Relaxed structures: Rh(001) on YTaO4(−111) (M′-fergusonite structure)

The metal film is strained to fit the substrate, and the learned potential PET-MAD placed it. DFT then relaxed the substrate's upper half and the film's two nearest planes, with the rest of the film rigid.

The interface (72 O, 80 Rh, 18 Ta and 18 Y atoms), relaxed in r2SCAN+rVV10:
188
Lattice="-3.605 6.6696 0 -17.1765 -6.6696 0 0 0 27.2682" pbc="T T F"
O -18.619 -0.645 5.5
O -11.692 -0.645 5.5
O -4.765 -0.645 5.5
O -12.695 -4.514 5.817
O -9.373 2.156 5.817
O -2.446 2.156 5.817
O -14.796 -0.242 5.918
O -7.869 -0.242 5.918
O -0.942 -0.242 5.918
O -16.821 -4.074 6.27
O -13.499 2.596 6.27
O -6.572 2.596 6.27
Y -14.721 -4.919 6.638
O -14.451 -2.656 6.606
O -7.524 -2.656 6.606
Ta -19.961 -1.29 6.612
Ta -13.033 -1.29 6.612
Ta -6.106 -1.29 6.612
Y -11.399 1.751 6.638
Y -4.472 1.751 6.638
O -4.202 4.014 6.606
Y -16.562 -1.751 6.705
Y -9.635 -1.751 6.705
Y -6.313 4.918 6.705
Ta -14.942 1.455 6.784
Ta -8.015 1.455 6.784
Ta -1.087 1.455 6.784
O -18.65 -2.226 7.593
O -11.722 -2.227 7.593
O -8.4 4.443 7.593
O -20 0.296 7.666
O -16.69 0.344 7.735
O -13.073 0.296 7.666
O -9.763 0.344 7.735
O -6.146 0.296 7.666
O -2.836 0.344 7.735
O -15.016 1.886 8.756
O -8.089 1.886 8.756
O -1.162 1.886 8.756
O -14.752 -4.577 8.893
O -16.237 -2.197 8.924
O -9.31 -2.197 8.924
O -11.43 2.093 8.893
O -4.503 2.093 8.893
O -5.988 4.472 8.924
O -13.525 -1.752 9.601
O -6.598 -1.752 9.601
O -3.275 4.917 9.601
Ta -16.7 0.858 9.661
Ta -9.772 0.858 9.661
Ta -2.845 0.858 9.661
Y -18.361 -2.648 9.783
Y -11.433 -2.648 9.783
Y -8.111 4.022 9.783
Y -16.558 -6.116 9.878
Y -13.236 0.554 9.878
Y -6.309 0.554 9.878
Ta -7.968 -2.953 10.001
Ta -14.897 -2.941 9.984
Ta -4.644 3.72 9.984
O -18.057 -0.346 10.076
O -11.138 -0.349 10.064
O -4.213 -0.344 10.065
O -13.199 -4.142 10.749
O -15.316 0.125 10.693
O -8.416 0.094 10.716
O -1.489 0.103 10.72
O -2.958 2.512 10.741
O -9.899 2.505 10.755
O -16.663 -4.035 10.856
O -13.283 2.656 10.906
O -6.393 2.656 10.86
O -15.085 -2.421 11.833
O -8.04 -2.493 11.928
O -4.755 4.173 11.877
O -18.419 -2.388 12.072
O -19.841 0.156 12.128
O -8.219 4.304 12.102
O -11.421 -2.393 12.159
O -12.872 0.131 12.181
O -5.973 0.102 12.185
Ta -16.748 -3.545 12.754
O -17.115 0.532 12.842
Ta -6.493 3.167 12.771
Ta -9.7 -3.547 12.85
Y -15.004 -0.38 12.913
O -10.228 0.496 12.944
O -3.344 0.578 12.911
Y -13.193 -3.856 13.014
Y -8.066 -0.366 12.985
Y -1.178 -0.367 12.961
Y -9.904 2.823 13.022
Y -3.046 2.83 13.003
Ta -18.532 -0.696 13.172
Ta -11.608 -0.759 13.271
Ta -4.667 -0.737 13.277
O -7.851 1.933 13.267
O -18.078 -4.74 13.436
O -14.666 1.91 13.436
O -15.278 -4.221 13.676
O -6.5 4.875 13.708
O -16.786 -1.881 13.804
O -13.392 -1.743 13.849
O -3.07 4.945 13.815
O -9.743 -1.892 13.883
O -11.948 2.389 13.918
O -5.147 2.509 13.896
O -6.356 -1.709 14.027
Rh -18.907 0.139 15.611
Rh -13.94 1.222 15.632
Rh -15.145 -4.038 15.731
Rh -14.351 -1.53 15.702
Rh -2.727 4.476 15.733
Rh -17.585 -5.072 15.802
Rh -17.139 -2.217 15.862
Rh -9.366 -1.521 15.922
Rh -3.793 -0.399 15.946
Rh -11.257 1.776 15.855
Rh -5.428 3.011 15.93
Rh -6.861 -2.297 15.951
Rh -11.858 -0.827 15.956
Rh -16.406 0.382 16.012
Rh -6.214 0.369 16.013
Rh -8.693 1.035 15.97
Rh -2.977 2.031 16.032
Rh -7.985 3.626 16.018
Rh -12.433 -3.631 16.072
Rh -4.88 5.764 16.092
Rh -18.76 -3.3 17.824
Rh -10.243 0.081 17.805
Rh -9.582 2.71 17.85
Rh -12.024 3.398 17.802
Rh -13.928 -4.676 17.902
Rh -16.341 -3.922 17.926
Rh -10.819 -2.601 17.87
Rh -15.666 -1.287 17.901
Rh -5.312 -1.321 17.863
Rh -18.118 -0.705 17.919
Rh -7.789 -0.644 17.855
Rh -20.52 0.1 17.87
Rh -12.68 0.748 17.877
Rh -4.649 1.32 17.881
Rh -15.073 1.423 17.929
Rh -7.104 2.016 17.855
Rh -4.015 4.014 17.924
Rh -6.461 4.638 17.853
Rh -13.256 -1.989 17.95
Rh -2.201 0.639 17.957
Rh -15.434 -5.643 19.802
Rh -17.873 -4.976 19.802
Rh -12.359 -3.642 19.802
Rh -14.798 -2.975 19.802
Rh -17.236 -2.308 19.802
Rh -6.846 -2.308 19.802
Rh -19.675 -1.641 19.802
Rh -9.284 -1.641 19.802
Rh -11.723 -0.974 19.802
Rh -14.162 -0.307 19.802
Rh -3.771 -0.307 19.802
Rh -16.6 0.36 19.802
Rh -6.21 0.36 19.802
Rh -8.648 1.027 19.802
Rh -11.087 1.694 19.802
Rh -13.526 2.361 19.802
Rh -3.135 2.361 19.802
Rh -5.573 3.028 19.802
Rh -8.012 3.695 19.802
Rh -4.937 5.696 19.802
Rh -13.896 -4.642 21.697
Rh -16.335 -3.975 21.697
Rh -18.774 -3.309 21.697
Rh -10.822 -2.642 21.697
Rh -13.26 -1.975 21.697
Rh -15.699 -1.308 21.697
Rh -5.308 -1.308 21.697
Rh -18.138 -0.641 21.697
Rh -7.747 -0.641 21.697
Rh -20.576 0.026 21.697
Rh -10.186 0.026 21.697
Rh -12.624 0.693 21.697
Rh -2.233 0.693 21.697
Rh -15.063 1.36 21.697
Rh -4.672 1.36 21.697
Rh -7.111 2.027 21.697
Rh -9.549 2.694 21.697
Rh -11.988 3.361 21.697
Rh -4.036 4.028 21.697
Rh -6.475 4.695 21.697

The strained film alone (80 Rh atoms), relaxed in r2SCAN+rVV10:
80
Lattice="-3.605 6.6696 0 -17.1765 -6.6696 0 0 0 27.2682" pbc="T T F"
Rh -15.097 -4.116 15.71
Rh -14.488 -1.581 15.717
Rh -19.261 -0.062 15.705
Rh -13.877 0.92 15.72
Rh -2.902 1.75 15.718
Rh -2.794 4.185 15.68
Rh -17.565 -4.979 15.944
Rh -12.447 -3.63 16.01
Rh -17.197 -2.312 15.981
Rh -6.867 -2.334 16.025
Rh -9.359 -1.595 16.021
Rh -11.917 -0.926 16.006
Rh -3.784 -0.534 15.967
Rh -16.583 0.381 15.988
Rh -6.191 0.358 16.023
Rh -8.685 1.013 16.018
Rh -11.243 1.7 16.019
Rh -5.341 3.054 15.981
Rh -7.966 3.613 16.006
Rh -4.764 5.761 15.98
Rh -18.789 -3.371 17.84
Rh -4.624 1.371 17.844
Rh -12.033 3.361 17.848
Rh -13.911 -4.673 17.9
Rh -16.323 -3.921 17.931
Rh -10.835 -2.641 17.866
Rh -13.282 -2.003 17.926
Rh -15.7 -1.27 17.912
Rh -5.305 -1.33 17.881
Rh -18.134 -0.682 17.894
Rh -7.756 -0.647 17.861
Rh -10.213 0.027 17.871
Rh -20.541 0.062 17.936
Rh -2.221 0.632 17.902
Rh -12.656 0.696 17.933
Rh -15.067 1.411 17.883
Rh -7.081 2.017 17.854
Rh -9.565 2.683 17.862
Rh -4.003 4.083 17.934
Rh -6.459 4.645 17.869
Rh -15.434 -5.643 19.802
Rh -17.873 -4.976 19.802
Rh -12.359 -3.642 19.802
Rh -14.798 -2.975 19.802
Rh -17.236 -2.308 19.802
Rh -6.846 -2.308 19.802
Rh -19.675 -1.641 19.802
Rh -9.284 -1.641 19.802
Rh -11.723 -0.974 19.802
Rh -14.162 -0.307 19.802
Rh -3.771 -0.307 19.802
Rh -16.6 0.36 19.802
Rh -6.21 0.36 19.802
Rh -8.648 1.027 19.802
Rh -11.087 1.694 19.802
Rh -13.526 2.361 19.802
Rh -3.135 2.361 19.802
Rh -5.573 3.028 19.802
Rh -8.012 3.695 19.802
Rh -4.937 5.696 19.802
Rh -13.896 -4.642 21.697
Rh -16.335 -3.975 21.697
Rh -18.774 -3.309 21.697
Rh -10.822 -2.642 21.697
Rh -13.26 -1.975 21.697
Rh -15.699 -1.308 21.697
Rh -5.308 -1.308 21.697
Rh -18.138 -0.641 21.697
Rh -7.747 -0.641 21.697
Rh -20.576 0.026 21.697
Rh -10.186 0.026 21.697
Rh -12.624 0.693 21.697
Rh -2.233 0.693 21.697
Rh -15.063 1.36 21.697
Rh -4.672 1.36 21.697
Rh -7.111 2.027 21.697
Rh -9.549 2.694 21.697
Rh -11.988 3.361 21.697
Rh -4.036 4.028 21.697
Rh -6.475 4.695 21.697

The substrate's slab alone (72 O, 18 Ta and 18 Y atoms), relaxed in r2SCAN+rVV10:
108
Lattice="-3.605 6.6696 0 -17.1765 -6.6696 0 0 0 27.2682" pbc="T T F"
O -18.619 -0.645 5.5
O -11.692 -0.645 5.5
O -4.765 -0.645 5.5
O -12.695 -4.514 5.817
O -9.373 2.156 5.817
O -2.446 2.156 5.817
O -14.796 -0.242 5.918
O -7.869 -0.242 5.918
O -0.942 -0.242 5.918
O -16.821 -4.074 6.27
O -13.499 2.596 6.27
O -6.572 2.596 6.27
Y -14.721 -4.919 6.638
O -14.451 -2.656 6.606
O -7.524 -2.656 6.606
Ta -19.961 -1.29 6.612
Ta -13.033 -1.29 6.612
Ta -6.106 -1.29 6.612
Y -11.399 1.751 6.638
Y -4.472 1.751 6.638
O -4.202 4.014 6.606
Y -16.562 -1.751 6.705
Y -9.635 -1.751 6.705
Y -6.313 4.918 6.705
Ta -14.942 1.455 6.784
Ta -8.015 1.455 6.784
Ta -1.087 1.455 6.784
O -18.65 -2.226 7.593
O -11.722 -2.227 7.593
O -8.4 4.443 7.593
O -20 0.296 7.666
O -16.69 0.344 7.735
O -13.073 0.296 7.666
O -9.763 0.344 7.735
O -6.146 0.296 7.666
O -2.836 0.344 7.735
O -15.016 1.886 8.756
O -8.089 1.886 8.756
O -1.162 1.886 8.756
O -14.752 -4.577 8.893
O -16.237 -2.197 8.924
O -9.31 -2.197 8.924
O -11.43 2.093 8.893
O -4.503 2.093 8.893
O -5.988 4.472 8.924
O -13.525 -1.752 9.601
O -6.598 -1.752 9.601
O -3.275 4.917 9.601
Ta -16.7 0.858 9.661
Ta -9.772 0.858 9.661
Ta -2.845 0.858 9.661
Y -18.361 -2.648 9.783
Y -11.433 -2.648 9.783
Y -8.111 4.022 9.783
Y -16.558 -6.116 9.878
Y -13.236 0.554 9.878
Y -6.309 0.554 9.878
Ta -14.901 -2.95 10.025
Ta -7.974 -2.95 10.025
Ta -4.652 3.72 10.025
O -18.052 -0.346 10.116
O -11.125 -0.346 10.116
O -4.198 -0.346 10.116
O -15.354 0.114 10.74
O -8.427 0.114 10.74
O -1.5 0.114 10.74
O -13.248 -4.186 10.773
O -9.926 2.484 10.773
O -2.999 2.483 10.773
O -16.581 -3.976 10.913
O -13.259 2.693 10.913
O -6.332 2.693 10.913
O -14.906 -2.432 11.939
O -7.979 -2.432 11.939
O -4.657 4.237 11.939
O -18.532 -2.398 12
O -11.604 -2.398 12
O -8.282 4.272 12
O -19.883 0.139 12.072
O -12.956 0.139 12.072
O -6.029 0.139 12.072
Ta -16.662 -3.55 12.888
Ta -9.735 -3.55 12.888
Ta -6.413 3.12 12.888
Y -13.273 -3.844 13.032
Ta -18.568 -0.801 13.042
Ta -11.641 -0.801 13.042
Ta -4.713 -0.801 13.042
Y -15.038 -0.337 12.963
Y -8.111 -0.337 12.963
Y -1.183 -0.337 12.963
Y -9.951 2.825 13.032
Y -3.024 2.825 13.032
O -17.148 0.563 13.063
O -10.221 0.563 13.063
O -3.294 0.563 13.063
O -18.103 -4.689 13.408
O -14.781 1.981 13.408
O -7.854 1.981 13.408
O -16.805 -1.851 13.746
O -9.878 -1.851 13.746
O -6.556 4.819 13.746
O -15.3 -4.246 13.852
O -11.978 2.423 13.852
O -5.051 2.423 13.852
O -19.902 -1.443 14.163
O -12.975 -1.443 14.163
O -6.048 -1.443 14.163

The strained film alone (80 Rh atoms), relaxed in r2SCAN+rVV10:
80
Lattice="-3.605 6.6696 0 -17.1765 -6.6696 0 0 0 27.2682" pbc="T T F"
Rh -17.486 -5.673 16.255
Rh -11.972 -4.339 16.255
Rh -14.411 -3.672 16.255
Rh -16.849 -3.005 16.255
Rh -19.288 -2.338 16.255
Rh -8.897 -2.338 16.255
Rh -11.336 -1.671 16.255
Rh -13.775 -1.004 16.255
Rh -3.384 -1.004 16.255
Rh -16.213 -0.337 16.255
Rh -5.822 -0.337 16.255
Rh -18.652 0.33 16.255
Rh -8.261 0.33 16.255
Rh -10.7 0.997 16.255
Rh -13.138 1.664 16.255
Rh -2.748 1.664 16.255
Rh -5.186 2.331 16.255
Rh -7.625 2.998 16.255
Rh -10.064 3.665 16.255
Rh -4.55 4.999 16.255
Rh -15.948 -4.672 18.127
Rh -18.386 -4.005 18.127
Rh -10.434 -3.338 18.127
Rh -12.873 -2.671 18.127
Rh -15.312 -2.004 18.127
Rh -17.75 -1.337 18.127
Rh -7.36 -1.337 18.127
Rh -20.189 -0.67 18.127
Rh -9.798 -0.67 18.127
Rh -12.237 -0.003 18.127
Rh -1.846 -0.003 18.127
Rh -14.676 0.664 18.127
Rh -4.285 0.664 18.127
Rh -17.114 1.331 18.127
Rh -6.723 1.331 18.127
Rh -9.162 1.998 18.127
Rh -11.601 2.665 18.127
Rh -3.649 3.332 18.127
Rh -6.087 3.999 18.127
Rh -8.526 4.666 18.127
Rh -17.485 -5.672 20.06
Rh -11.972 -4.338 20.06
Rh -14.411 -3.671 20.06
Rh -16.849 -3.004 20.06
Rh -19.288 -2.338 20.06
Rh -8.897 -2.338 20.06
Rh -11.336 -1.671 20.06
Rh -13.774 -1.004 20.06
Rh -3.384 -1.004 20.06
Rh -16.213 -0.337 20.06
Rh -5.822 -0.337 20.06
Rh -18.652 0.33 20.06
Rh -8.261 0.33 20.06
Rh -10.7 0.997 20.06
Rh -13.138 1.664 20.06
Rh -2.747 1.664 20.06
Rh -5.186 2.331 20.06
Rh -7.625 2.998 20.06
Rh -10.064 3.665 20.06
Rh -4.55 4.999 20.06
Rh -15.948 -4.672 21.954
Rh -18.387 -4.005 21.954
Rh -10.434 -3.338 21.954
Rh -12.873 -2.671 21.954
Rh -15.312 -2.004 21.954
Rh -17.75 -1.337 21.954
Rh -7.36 -1.337 21.954
Rh -20.189 -0.67 21.954
Rh -9.798 -0.67 21.954
Rh -12.237 -0.003 21.954
Rh -1.846 -0.003 21.954
Rh -14.676 0.664 21.954
Rh -4.285 0.664 21.954
Rh -17.114 1.331 21.954
Rh -6.724 1.331 21.954
Rh -9.162 1.998 21.954
Rh -11.601 2.665 21.954
Rh -3.649 3.332 21.954
Rh -6.087 3.999 21.954
Rh -8.526 4.666 21.954
